Relaxed crystal structures

NaBO2 (P21/c), relaxed in r2SCAN:
{"group": "P2_1/c", "cell": {"a": 6.16, "b": 4.463, "c": 7.877, "beta": 108.94}, "sites": [["Na", "4e", 0.4541, 0.2447, 0.3632], ["B", "4e", 0.118, 0.6771, 0.2793], ["O", "4e", 0.0719, 0.3655, 0.2677], ["O", "4e", 0.3376, 0.7583, 0.3339]]}

Na3BO3 (Pnnm), relaxed in r2SCAN:
{"group": "Pnnm", "cell": {"a": 6.023, "b": 6.164, "c": 8.964}, "sites": [["Na", "4e", 0, 0, 0.1966], ["Na", "4f", 0, 0.5, 0.2912], ["Na", "4g", 0.2865, 0.3643, 0], ["B", "4g", 0.2598, 0.7932, 0], ["O", "4g", 0.2514, 0.0159, 0], ["O", "8h", 0.2333, 0.1809, 0.3649]]}

Na3BO3 (Cmc21), relaxed in r2SCAN:
{"group": "Cmc2_1", "cell": {"a": 9.125, "b": 6.055, "c": 6.01}, "sites": [["Na", "4a", 0, 0.1213, 0], ["Na", "8b", 0.2004, 0.491, 0.3369], ["B", "4a", 0, 0.3013, 0.5955], ["O", "4a", 0, 0.4727, 0.0803], ["O", "8b", 0.1324, 0.186, 0.6081]]}

Na3BO3 (Pnma), relaxed in r2SCAN:
{"group": "Pnma", "cell": {"a": 6.018, "b": 9.063, "c": 6.055}, "sites": [["Na", "4c", 0.656, 0.25, 0.3744], ["Na", "8d", -0.0067, 0.4514, 0.7386], ["B", "4c", 0.2548, 0.25, 0.5487], ["O", "4c", 0.7387, 0.25, 0.7254], ["O", "8d", 0.268, 0.3832, 0.4333]]}

Na3BO3 (P21/c), relaxed in r2SCAN:
{"group": "P2_1/n", "cell": {"a": 5.66, "b": 7.411, "c": 7.965, "beta": 92.91}, "sites": [["Na", "4e", 0.2466, 0.4737, 0.4539], ["Na", "4e", 0.1178, 0.3495, 0.0706], ["Na", "4e", 0.6256, 0.2803, 0.2237], ["B", "4e", 0.0665, 0.1606, 0.3461], ["O", "4e", 0.3111, 0.148, 0.37], ["O", "4e", 0.9381, 0.2668, 0.4526], ["O", "4e", 0.9534, 0.0828, 0.2056]]}

Na3BO3 (P-62m), relaxed in r2SCAN:
{"group": "P-62m", "cell": {"a": 5.404, "c": 3.075}, "sites": [["Na", "3g", 0.6009, 0, 0.5], ["B", "1a", 0, 0, 0], ["O", "3f", 0.2576, 0, 0]]}

Na3BO3 (Imm2), relaxed in r2SCAN:
{"group": "Imm2", "cell": {"a": 3.3, "b": 9.745, "c": 5.376}, "sites": [["Na", "2a", 0, 0, 0], ["Na", "4d", 0, 0.1879, 0.4479], ["B", "2b", 0, 0.5, 0.1006], ["O", "2b", 0, 0.5, 0.8418], ["O", "4d", 0, 0.3773, 0.2299]]}

Na3BO3 (Imm2), relaxed in PBEsol:
{"group": "Imm2", "cell": {"a": 3.312, "b": 9.776, "c": 5.392}, "sites": [["Na", "2a", 0, 0, 0], ["Na", "4d", 0, 0.1884, 0.4493], ["B", "2b", 0, 0.5, 0.1006], ["O", "2b", 0, 0.5, 0.8418], ["O", "4d", 0, 0.3772, 0.2302]]}

Na3BO3 (Cmc21), relaxed in PBEsol:
{"group": "Cmc2_1", "cell": {"a": 9.147, "b": 6.086, "c": 6.04}, "sites": [["Na", "4a", 0, 0.1236, 0], ["Na", "8b", 0.2001, 0.4911, 0.3298], ["B", "4a", 0, 0.2992, 0.5896], ["O", "4a", 0, 0.475, 0.0736], ["O", "8b", 0.1326, 0.1845, 0.6019]]}

Na3BO3 (P21/c), relaxed in r2SCAN:
{"group": "P2_1/c", "cell": {"a": 5.473, "b": 6.019, "c": 10.878, "beta": 112.5}, "sites": [["Na", "4e", 0.1247, 0.667, 0.3118], ["Na", "4e", 0.2943, -0.0029, 0.5937], ["Na", "4e", 0.3001, 0.4956, 0.6074], ["B", "4e", 0.2989, 0.2623, 0.3995], ["O", "4e", 0.5251, 0.2505, 0.5123], ["O", "4e", 0.0518, 0.2687, 0.4094], ["O", "4e", 0.3142, 0.278, 0.2745]]}

Na3BO3 (Cmcm), relaxed in r2SCAN:
{"group": "Cmcm", "cell": {"a": 8.97, "b": 6.166, "c": 6.003}, "sites": [["Na", "4c", 0, 0.1343, 0.25], ["Na", "8e", 0.2976, 0, 0], ["B", "4c", 0, 0.7067, 0.25], ["O", "4c", 0, 0.4839, 0.25], ["O", "8g", 0.1352, 0.8188, 0.25]]}

Na3BO3 (P21/c), relaxed in PBEsol:
{"group": "P2_1/c", "cell": {"a": 5.491, "b": 6.05, "c": 10.913, "beta": 112.33}, "sites": [["Na", "4e", 0.1277, 0.6736, 0.3128], ["Na", "4e", 0.294, 0.9973, 0.593], ["Na", "4e", 0.3002, 0.4955, 0.6073], ["B", "4e", 0.2965, 0.2636, 0.3983], ["O", "4e", 0.5227, 0.2507, 0.5108], ["O", "4e", 0.05, 0.2687, 0.4089], ["O", "4e", 0.3119, 0.2804, 0.2733]]}
